Relaxed structures: P63/mmc Ru(0001) on Pnma NiGe(001)

12 cells of Ru(0001) on 4 of NiGe(001), with [11-20] along [100]; the film is strained by −1.5% and −2.3% in the plane and +1.1% along its normal. The learned potential PET-MAD placed the film on the substrate, for up to three pairs of terminations. DFT then relaxed up to 6 Å on each side of the interface, with the rest of the substrate held and the rest of the film rigid, and the same atoms of each slab alone.

The interface (Ge32Ni32Ru72), relaxed in r2SCAN+rVV10:
136
Lattice="0 5.3152 0 -13.7029 0 0 0 0 35.84" pbc="T T F"
Ge -12.842 1.619 6.525
Ge -9.416 1.619 6.525
Ge -5.99 1.619 6.525
Ge -2.564 1.619 6.525
Ni -11.131 0.124 7.075
Ni -7.705 0.124 7.075
Ni -4.279 0.124 7.075
Ni -0.854 0.124 7.075
Ni -11.131 2.711 7.654
Ni -7.705 2.711 7.654
Ni -4.279 2.711 7.654
Ni -0.854 2.711 7.654
Ge -12.843 4.287 8.177
Ge -9.418 4.287 8.177
Ge -5.992 4.287 8.177
Ge -2.566 4.287 8.177
Ge -11.13 1.052 9.283
Ge -7.705 1.052 9.283
Ge -4.279 1.052 9.283
Ge -0.853 1.052 9.283
Ni -12.845 2.647 9.853
Ni -9.419 2.647 9.853
Ni -5.994 2.647 9.853
Ni -2.568 2.647 9.853
Ni -12.844 5.281 10.502
Ni -9.418 5.281 10.502
Ni -5.992 5.281 10.502
Ni -2.566 5.281 10.502
Ge -11.133 3.677 11.135
Ge -7.707 3.677 11.135
Ge -4.281 3.677 11.135
Ge -0.856 3.677 11.135
Ge -12.836 1.622 12.135
Ge -9.429 1.633 12.139
Ge -6.033 1.638 12.112
Ge -2.528 1.644 12.111
Ni -4.281 0.046 12.696
Ni -11.116 0.013 12.821
Ni -7.739 0.016 12.803
Ni -0.833 0.02 12.791
Ni -4.282 2.706 13.326
Ni -11.146 2.682 13.393
Ni -7.726 2.678 13.412
Ni -0.826 2.673 13.406
Ge -5.981 4.305 14.015
Ge -2.578 4.303 14.005
Ge -12.831 4.291 14.107
Ge -9.432 4.259 14.132
Ge -4.283 1.07 14.89
Ge -7.702 0.929 15.101
Ge -0.866 0.922 15.109
Ge -11.116 1.189 15.182
Ni -2.406 2.575 15.528
Ni -6.181 2.582 15.554
Ni -13.058 2.644 15.771
Ni -9.161 2.651 15.864
Ni -2.929 5.268 16.349
Ni -12.767 0.046 16.402
Ni -9.486 0.05 16.423
Ni -5.599 5.284 16.376
Ge -4.29 3.142 16.676
Ge -11.138 3.7 16.676
Ge -1.033 4.011 16.736
Ge -7.502 4.067 16.771
Ru -4.25 1.373 18.588
Ru -11.125 0.076 18.671
Ru -1.976 0.07 18.744
Ru -13.394 1.367 18.665
Ru -8.839 1.382 18.675
Ru -6.54 2.68 18.66
Ru -1.983 2.702 18.696
Ru -8.9 4.026 18.736
Ru -13.364 4.051 18.734
Ru -6.548 0.091 18.751
Ru -11.111 2.648 18.799
Ru -4.245 4.147 18.786
Ru -9.584 0.067 20.812
Ru -5.039 0.092 20.846
Ru -0.433 0.063 20.795
Ru -11.891 1.366 20.837
Ru -7.316 1.403 20.794
Ru -2.752 1.39 20.811
Ru -9.587 2.687 20.833
Ru -5.018 2.711 20.788
Ru -0.459 2.694 20.801
Ru -11.851 4.033 20.83
Ru -7.303 4.041 20.776
Ru -2.716 4.05 20.803
Ru -11.116 0.055 22.95
Ru -1.98 0.062 22.946
Ru -4.266 1.393 22.943
Ru -6.552 2.715 22.943
Ru -1.983 2.709 22.944
Ru -13.405 4.034 22.941
Ru -8.832 4.041 22.945
Ru -4.272 4.046 22.944
Ru -6.557 0.06 22.957
Ru -13.403 1.387 22.958
Ru -8.825 1.381 22.959
Ru -11.118 2.702 22.964
Ru -9.58 0.055 25.112
Ru -5.012 0.055 25.112
Ru -0.445 0.055 25.112
Ru -11.864 1.383 25.112
Ru -7.296 1.383 25.112
Ru -2.729 1.383 25.112
Ru -9.58 2.712 25.112
Ru -5.012 2.712 25.112
Ru -0.445 2.712 25.112
Ru -11.864 4.041 25.112
Ru -7.296 4.041 25.112
Ru -2.729 4.041 25.112
Ru -11.104 0.054 27.278
Ru -6.537 0.054 27.278
Ru -1.969 0.054 27.278
Ru -13.388 1.383 27.278
Ru -8.821 1.383 27.278
Ru -4.253 1.383 27.278
Ru -11.104 2.711 27.278
Ru -6.537 2.711 27.278
Ru -1.969 2.711 27.278
Ru -13.388 4.04 27.278
Ru -8.821 4.04 27.278
Ru -4.253 4.04 27.278
Ru -9.578 0.052 29.355
Ru -5.01 0.052 29.355
Ru -0.443 0.052 29.355
Ru -11.862 1.381 29.355
Ru -7.294 1.381 29.355
Ru -2.726 1.381 29.355
Ru -9.578 2.71 29.355
Ru -5.01 2.71 29.355
Ru -0.443 2.71 29.355
Ru -11.862 4.039 29.355
Ru -7.294 4.039 29.355
Ru -2.726 4.039 29.355

The strained slab of P63/mmc Ru(0001) alone (Ru72), relaxed in r2SCAN+rVV10:
72
Lattice="0 5.3152 0 -13.7029 0 0 0 0 24" pbc="T T F"
Ru -11.129 0.053 6.695
Ru -6.562 0.053 6.695
Ru -1.994 0.053 6.695
Ru -13.413 1.382 6.695
Ru -8.846 1.382 6.695
Ru -4.278 1.382 6.695
Ru -11.129 2.711 6.695
Ru -6.562 2.711 6.695
Ru -1.994 2.711 6.695
Ru -13.413 4.039 6.695
Ru -8.846 4.04 6.695
Ru -4.278 4.04 6.695
Ru -9.6 0.053 8.764
Ru -5.032 0.053 8.764
Ru -0.465 0.053 8.764
Ru -11.884 1.382 8.764
Ru -7.316 1.382 8.764
Ru -2.749 1.382 8.764
Ru -9.6 2.711 8.764
Ru -5.032 2.711 8.764
Ru -0.465 2.711 8.764
Ru -11.884 4.04 8.764
Ru -7.316 4.04 8.764
Ru -2.749 4.04 8.764
Ru -11.13 0.053 10.907
Ru -6.562 0.053 10.907
Ru -1.995 0.053 10.907
Ru -13.414 1.382 10.907
Ru -8.846 1.382 10.907
Ru -4.278 1.382 10.907
Ru -11.13 2.711 10.907
Ru -6.562 2.711 10.907
Ru -1.995 2.711 10.907
Ru -13.414 4.04 10.907
Ru -8.846 4.04 10.907
Ru -4.278 4.04 10.907
Ru -9.598 0.053 13.069
Ru -5.031 0.053 13.069
Ru -0.463 0.053 13.069
Ru -11.882 1.382 13.069
Ru -7.314 1.382 13.069
Ru -2.747 1.382 13.069
Ru -9.598 2.711 13.069
Ru -5.031 2.711 13.069
Ru -0.463 2.711 13.069
Ru -11.882 4.04 13.069
Ru -7.314 4.04 13.069
Ru -2.747 4.04 13.069
Ru -11.123 0.052 15.234
Ru -6.555 0.052 15.234
Ru -1.987 0.052 15.234
Ru -13.407 1.381 15.234
Ru -8.839 1.381 15.234
Ru -4.271 1.381 15.234
Ru -11.123 2.71 15.234
Ru -6.555 2.71 15.234
Ru -1.987 2.71 15.234
Ru -13.407 4.039 15.234
Ru -8.839 4.039 15.234
Ru -4.271 4.039 15.234
Ru -9.596 0.051 17.311
Ru -5.029 0.051 17.311
Ru -0.461 0.051 17.311
Ru -11.88 1.38 17.311
Ru -7.312 1.38 17.311
Ru -2.745 1.38 17.311
Ru -9.596 2.708 17.311
Ru -5.029 2.708 17.311
Ru -0.461 2.708 17.311
Ru -11.88 4.037 17.311
Ru -7.312 4.037 17.311
Ru -2.745 4.037 17.311
